Relaxed structures: F-43m InAs(111)A on R-3m Sb2Te3(0001)

4 cells of InAs(111)A on 4 of Sb2Te3(0001), with [1-10] along [1-210]; the film is strained by −0.5% and −0.5% in the plane and +0.4% along its normal. The learned potential PET-MAD placed the film on the substrate, for up to three pairs of terminations. DFT then relaxed up to 6 Å on each side of the interface, with the rest of the substrate held and the rest of the film rigid, and the same atoms of each slab alone.

The interface (28 As, 28 In, 24 Sb and 36 Te atoms), relaxed in r2SCAN+rVV10:
116
Lattice="8.5641 0 0 -4.2821 7.4168 0 0 0 67.2" pbc="T T F"
Te 0.005 0 6.908
Te 4.287 0 6.908
Te -2.136 3.709 6.908
Te 2.146 3.709 6.908
Sb 2.145 1.239 8.6
Sb 6.427 1.239 8.6
Sb 0.004 4.948 8.6
Sb 4.286 4.948 8.6
Te 0.002 2.474 10.572
Te 4.284 2.474 10.572
Te -2.139 6.183 10.572
Te 2.143 6.183 10.572
Sb 0 0 12.539
Sb 4.282 0 12.539
Sb -2.141 3.708 12.539
Sb 2.141 3.708 12.539
Te 2.141 1.236 14.241
Te 6.423 1.236 14.241
Te 0 4.944 14.241
Te 4.282 4.944 14.241
Te 0 2.472 17.269
Te 4.282 2.472 17.269
Te -2.141 6.181 17.269
Te 2.141 6.181 17.269
Sb 0 0 18.971
Sb 4.282 0 18.971
Sb -2.141 3.708 18.971
Sb 2.141 3.708 18.971
Te 2.141 1.236 20.944
Te 6.423 1.236 20.944
Te 0 4.944 20.944
Te 4.282 4.944 20.944
Sb 0 2.472 22.918
Sb 4.282 2.472 22.918
Sb -2.141 6.181 22.918
Sb 2.141 6.181 22.918
Te 0 0 24.619
Te 4.282 0 24.619
Te -2.141 3.708 24.619
Te 2.141 3.708 24.619
Te 2.141 1.236 27.648
Te 6.423 1.236 27.648
Te 0 4.944 27.648
Te 4.282 4.944 27.648
Sb 0 2.472 29.349
Sb 4.282 2.472 29.349
Sb -2.141 6.181 29.349
Sb 2.141 6.181 29.349
Te -2.116 3.71 31.273
Te 2.181 3.684 31.319
Te 0.009 7.391 31.274
Te -4.266 7.405 31.423
Sb 6.497 1.19 33.202
Sb -0.054 4.975 33.205
Sb 2.141 1.316 33.477
Sb 4.215 4.901 33.478
Te -0.044 2.424 34.953
Te 2.16 6.237 34.955
Te -2.114 6.163 35.118
As 3.151 3.122 35.351
Te 5.293 1.877 35.979
In -4.057 7.271 37.279
In 2.504 3.483 38.087
In 6.572 3.413 38.296
In 0.314 7.407 38.295
As 0.266 4.772 38.699
As 2.257 0.99 38.836
As 4.539 4.942 38.838
As 6.928 0.926 39.032
In 0.314 4.743 41.426
In 2.446 1.03 41.483
In 4.595 4.753 41.484
In 6.748 1.028 41.613
As 0.315 2.27 42.396
As 4.597 2.27 42.396
As -1.826 5.979 42.396
As 2.456 5.979 42.396
In 0.315 2.27 45.032
In 4.597 2.27 45.032
In -1.826 5.978 45.032
In 2.456 5.978 45.032
As -1.826 3.506 45.924
As 2.456 3.506 45.924
As -3.967 7.215 45.924
As 0.315 7.215 45.924
In -1.826 3.506 48.56
In 2.456 3.506 48.56
In -3.967 7.215 48.56
In 0.315 7.215 48.56
As 2.456 1.034 49.452
As 6.738 1.034 49.452
As 0.315 4.742 49.452
As 4.597 4.742 49.452
In 2.456 1.034 52.088
In 6.738 1.034 52.088
In 0.315 4.742 52.088
In 4.597 4.742 52.088
As 0.315 2.27 52.98
As 4.597 2.27 52.98
As -1.826 5.979 52.98
As 2.456 5.979 52.98
In 0.319 2.253 55.615
In 4.597 2.269 55.606
In -1.836 5.983 55.614
In 2.474 5.985 55.615
As -1.805 3.512 56.512
As 2.441 3.515 56.519
As -3.962 7.212 56.482
As 0.319 7.194 56.512
In 4.596 0.274 59.101
In 2.861 3.276 59.111
In 6.344 3.276 59.11
In -3.964 7.216 59.11
As 2.398 1.002 60.288
As 6.802 0.998 60.29
As 4.601 4.814 60.285

The strained slab of F-43m InAs(111)A alone (28 As and 28 In atoms), relaxed in r2SCAN+rVV10:
56
Lattice="8.5641 0 0 -4.2821 7.4168 0 0 0 38.4" pbc="T T F"
As 2.597 5.885 7.03
In 2.583 3.665 8.705
In 0.687 6.991 8.709
In 4.51 7.006 8.707
As 2.598 0.938 9.333
In -1.719 3.44 9.745
As 6.876 0.917 9.973
As 0.482 4.67 9.976
As 4.661 4.692 9.998
In 2.584 0.951 12.238
In 6.866 0.958 12.578
In 0.436 4.654 12.581
In 4.733 4.654 12.595
As 0.443 2.186 13.395
As 4.725 2.186 13.395
As -1.698 5.895 13.395
As 2.584 5.895 13.395
In 0.443 2.186 16.03
In 4.725 2.186 16.03
In -1.698 5.895 16.03
In 2.584 5.895 16.03
As -1.698 3.422 16.923
As 2.584 3.422 16.923
As -3.839 7.131 16.923
As 0.443 7.131 16.923
In -1.698 3.422 19.558
In 2.584 3.422 19.558
In -3.839 7.131 19.558
In 0.443 7.131 19.558
As 2.584 0.95 20.451
As 6.866 0.95 20.451
As 0.443 4.659 20.451
As 4.725 4.659 20.451
In 2.584 0.95 23.087
In 6.866 0.95 23.087
In 0.443 4.659 23.087
In 4.725 4.659 23.087
As 0.443 2.186 23.979
As 4.725 2.186 23.979
As -1.698 5.895 23.979
As 2.584 5.895 23.979
In 0.448 2.169 26.614
In 4.726 2.185 26.605
In -1.708 5.899 26.613
In 2.602 5.901 26.614
As -1.677 3.428 27.511
As 2.57 3.432 27.517
As -3.834 7.129 27.481
As 0.447 7.11 27.511
In 4.725 0.191 30.1
In 2.989 3.192 30.11
In 6.472 3.192 30.109
In -3.836 7.133 30.109
As 2.527 0.918 31.287
As 6.93 0.914 31.289
As 4.729 4.73 31.284

The interface (28 As, 28 In, 24 Sb and 36 Te atoms), relaxed in r2SCAN+rVV10:
116
Lattice="8.5641 0 0 -4.2821 7.4168 0 0 0 67.2" pbc="T T F"
Te 0.005 0 6.538
Te 4.287 0 6.538
Te -2.136 3.709 6.538
Te 2.146 3.709 6.538
Sb 2.145 1.239 8.229
Sb 6.427 1.239 8.229
Sb 0.004 4.948 8.229
Sb 4.286 4.948 8.229
Te 0.002 2.474 10.201
Te 4.284 2.474 10.201
Te -2.139 6.183 10.201
Te 2.143 6.183 10.201
Sb 0 0 12.169
Sb 4.282 0 12.169
Sb -2.141 3.708 12.169
Sb 2.141 3.708 12.169
Te 2.141 1.236 13.87
Te 6.423 1.236 13.87
Te 0 4.944 13.87
Te 4.282 4.944 13.87
Te 0 2.472 16.899
Te 4.282 2.472 16.899
Te -2.141 6.181 16.899
Te 2.141 6.181 16.899
Sb 0 0 18.6
Sb 4.282 0 18.6
Sb -2.141 3.708 18.6
Sb 2.141 3.708 18.6
Te 2.141 1.236 20.574
Te 6.423 1.236 20.574
Te 0 4.944 20.574
Te 4.282 4.944 20.574
Sb 0 2.472 22.548
Sb 4.282 2.472 22.548
Sb -2.141 6.181 22.548
Sb 2.141 6.181 22.548
Te 0 0 24.249
Te 4.282 0 24.249
Te -2.141 3.708 24.249
Te 2.141 3.708 24.249
Te 2.141 1.236 27.278
Te 6.423 1.236 27.278
Te 0 4.944 27.278
Te 4.282 4.944 27.278
Sb 0 2.472 28.979
Sb 4.282 2.472 28.979
Sb -2.141 6.181 28.979
Sb 2.141 6.181 28.979
Te 4.274 0.005 30.968
Te 8.556 0.005 30.966
Te 2.133 3.714 30.967
Te 6.416 3.713 30.954
Sb 2.14 1.236 32.895
Sb 6.421 1.192 32.951
Sb 0.038 4.967 32.953
Sb 4.248 4.962 32.953
Te -0.013 2.481 34.612
Te 4.264 2.48 34.614
Te -2.156 6.194 34.612
Te 2.127 6.189 34.721
In -0.148 2.595 37.785
In 4.451 2.623 37.791
In -2.154 6.025 37.791
As 6.432 0.933 37.957
As 2.153 1.271 38.035
As 0.297 5.144 37.956
As 3.94 5.182 37.953
In 6.421 1.263 40.613
In 0.007 4.988 40.613
In 4.257 4.997 40.61
In 2.142 1.274 40.701
As -2.152 3.752 41.527
As -0.011 0.039 41.561
As 4.29 0.033 41.56
As 2.135 3.757 41.561
In 0.007 0.034 44.183
In 4.29 0.034 44.183
In -2.133 3.742 44.183
In 2.149 3.742 44.183
As 0.008 2.506 45.075
As 4.29 2.506 45.075
As -2.134 6.214 45.075
As 2.149 6.214 45.075
In 0.007 2.506 47.711
In 4.29 2.506 47.711
In -2.134 6.214 47.711
In 2.149 6.214 47.711
As 2.149 1.27 48.604
As 6.431 1.27 48.604
As 0.008 4.978 48.604
As 4.29 4.978 48.604
In 2.149 1.27 51.239
In 6.431 1.27 51.239
In 0.008 4.978 51.239
In 4.29 4.978 51.239
As 0.008 0.034 52.132
As 4.29 0.034 52.132
As -2.134 3.742 52.132
As 2.149 3.742 52.132
In 0.007 0.034 54.767
In 4.29 0.034 54.767
In -2.133 3.742 54.767
In 2.149 3.742 54.767
As 4.291 2.506 55.32
As 0.009 2.502 55.737
As -2.135 6.215 55.739
As 2.151 6.215 55.738
In 4.298 2.504 57.808
In 0.011 2.647 58.437
In -2.003 6.131 58.441
In 2.018 6.135 58.438
As 2.265 1.327 59.15
As 6.327 1.326 59.154
As 4.289 4.849 59.151
As 0.009 4.97 59.628
In 4.291 2.505 60.666

The strained slab of F-43m InAs(111)A alone (28 As and 28 In atoms), relaxed in r2SCAN+rVV10:
56
Lattice="8.5641 0 0 -4.2821 7.4168 0 0 0 35.84" pbc="T T F"
In -0.164 2.611 6.532
In 4.454 2.635 6.53
In -2.159 6.02 6.531
As 6.429 0.947 6.595
As 2.15 1.277 6.646
As 0.291 5.15 6.597
As 3.941 5.186 6.593
In 2.137 1.282 9.332
In 6.417 1.269 9.264
In 0.003 4.996 9.266
In 4.254 5.004 9.261
As -0.013 0.047 10.209
As 4.282 0.042 10.209
As -2.156 3.758 10.186
As 2.131 3.761 10.209
In -0.011 0.043 12.835
In 4.271 0.043 12.835
In -2.152 3.751 12.835
In 2.131 3.751 12.835
As -0.01 2.515 13.727
As 4.271 2.515 13.727
As -2.152 6.224 13.727
As 2.131 6.224 13.727
In -0.011 2.515 16.363
In 4.271 2.515 16.363
In -2.152 6.224 16.363
In 2.131 6.224 16.363
As 2.131 1.279 17.255
As 6.413 1.279 17.255
As -0.011 4.988 17.255
As 4.271 4.988 17.255
In 2.131 1.279 19.891
In 6.412 1.279 19.891
In -0.011 4.987 19.891
In 4.271 4.987 19.891
As -0.011 0.043 20.784
As 4.271 0.043 20.784
As -2.152 3.752 20.784
As 2.13 3.752 20.784
In -0.011 0.043 23.419
In 4.271 0.043 23.419
In -2.152 3.751 23.419
In 2.131 3.751 23.419
As 4.273 2.516 23.972
As -0.009 2.512 24.389
As -2.153 6.224 24.391
As 2.133 6.224 24.39
In 4.28 2.513 26.46
In -0.007 2.656 27.089
In -2.021 6.141 27.093
In 2 6.144 27.09
As 2.247 1.337 27.801
As 6.309 1.335 27.806
As 4.271 4.858 27.803
As -0.009 4.98 28.28
In 4.273 2.514 29.317
